Relaxed structures from a DFT study of P on Ru's site in Ru (P63/mmc)

They can include metastable forms and reference structures, such as a clean host or a free molecule. Learned potentials proposed many of the starting structures, and made any amorphous part.

A periodic cell (PRu95), relaxed in PBEsol:
96
Lattice="10.764 0 0 -5.382 9.3219 0 0 0 12.7418" pbc="T T T"
P 0.003 1.555 1.058
Ru 2.712 1.565 1.057
Ru 5.386 1.553 1.057
Ru 8.059 1.565 1.057
Ru -1.36 3.895 1.057
Ru 1.367 3.895 1.057
Ru 4.04 3.885 1.057
Ru 6.731 3.885 1.057
Ru -2.686 6.217 1.057
Ru 0.004 6.218 1.057
Ru 2.693 6.217 1.057
Ru 5.386 6.216 1.057
Ru -4.034 8.526 1.057
Ru -1.34 8.545 1.057
Ru 1.347 8.545 1.057
Ru 4.041 8.526 1.057
Ru 1.342 0.782 3.173
Ru 4.041 0.78 3.183
Ru 6.731 0.78 3.182
Ru 9.429 0.782 3.173
Ru 0.004 3.101 3.173
Ru 2.699 3.111 3.185
Ru 5.386 3.109 3.186
Ru 8.072 3.111 3.185
Ru -1.343 5.439 3.182
Ru 1.351 5.439 3.183
Ru 4.04 5.439 3.186
Ru 6.731 5.439 3.186
Ru -2.689 7.768 3.183
Ru 0.004 7.77 3.184
Ru 2.696 7.768 3.183
Ru 5.386 7.764 3.185
Ru 0.004 1.555 5.29
Ru 2.695 1.553 5.302
Ru 5.386 1.554 5.306
Ru 8.076 1.553 5.301
Ru -1.341 3.887 5.302
Ru 1.348 3.887 5.301
Ru 4.037 3.884 5.305
Ru 6.734 3.884 5.304
Ru -2.686 6.217 5.306
Ru 0.004 6.215 5.306
Ru 2.693 6.217 5.306
Ru 5.386 6.219 5.304
Ru -4.031 8.547 5.301
Ru -1.343 8.547 5.305
Ru 1.35 8.547 5.306
Ru 4.038 8.547 5.301
Ru 1.346 0.779 7.427
Ru 4.04 0.782 7.428
Ru 6.731 0.782 7.427
Ru 9.425 0.78 7.428
Ru 0.004 3.105 7.428
Ru 2.691 3.106 7.428
Ru 5.386 3.11 7.428
Ru 8.08 3.106 7.428
Ru -1.345 5.437 7.427
Ru 1.352 5.437 7.428
Ru 4.041 5.439 7.427
Ru 6.73 5.439 7.428
Ru -2.691 7.768 7.428
Ru 0.004 7.769 7.428
Ru 2.698 7.768 7.428
Ru 5.386 7.774 7.428
Ru 5.386 1.554 9.549
Ru -2.686 6.217 9.549
Ru 0.004 6.215 9.55
Ru 2.693 6.216 9.549
Ru -1.343 8.547 9.549
Ru 1.35 8.547 9.55
Ru 0.004 1.555 9.565
Ru 2.695 1.553 9.554
Ru 8.076 1.553 9.554
Ru -1.341 3.887 9.554
Ru 1.348 3.887 9.554
Ru 4.037 3.884 9.551
Ru 6.734 3.884 9.551
Ru 5.386 6.219 9.551
Ru -4.031 8.547 9.554
Ru 4.038 8.547 9.554
Ru 1.342 0.782 11.682
Ru 4.04 0.78 11.673
Ru 6.731 0.78 11.672
Ru 9.429 0.782 11.682
Ru 0.003 3.101 11.682
Ru 2.699 3.111 11.67
Ru 5.385 3.109 11.669
Ru 8.072 3.111 11.67
Ru -1.344 5.439 11.672
Ru 1.35 5.439 11.673
Ru 4.04 5.439 11.669
Ru 6.731 5.439 11.669
Ru -2.689 7.768 11.673
Ru 0.004 7.769 11.671
Ru 2.695 7.768 11.672
Ru 5.386 7.764 11.67
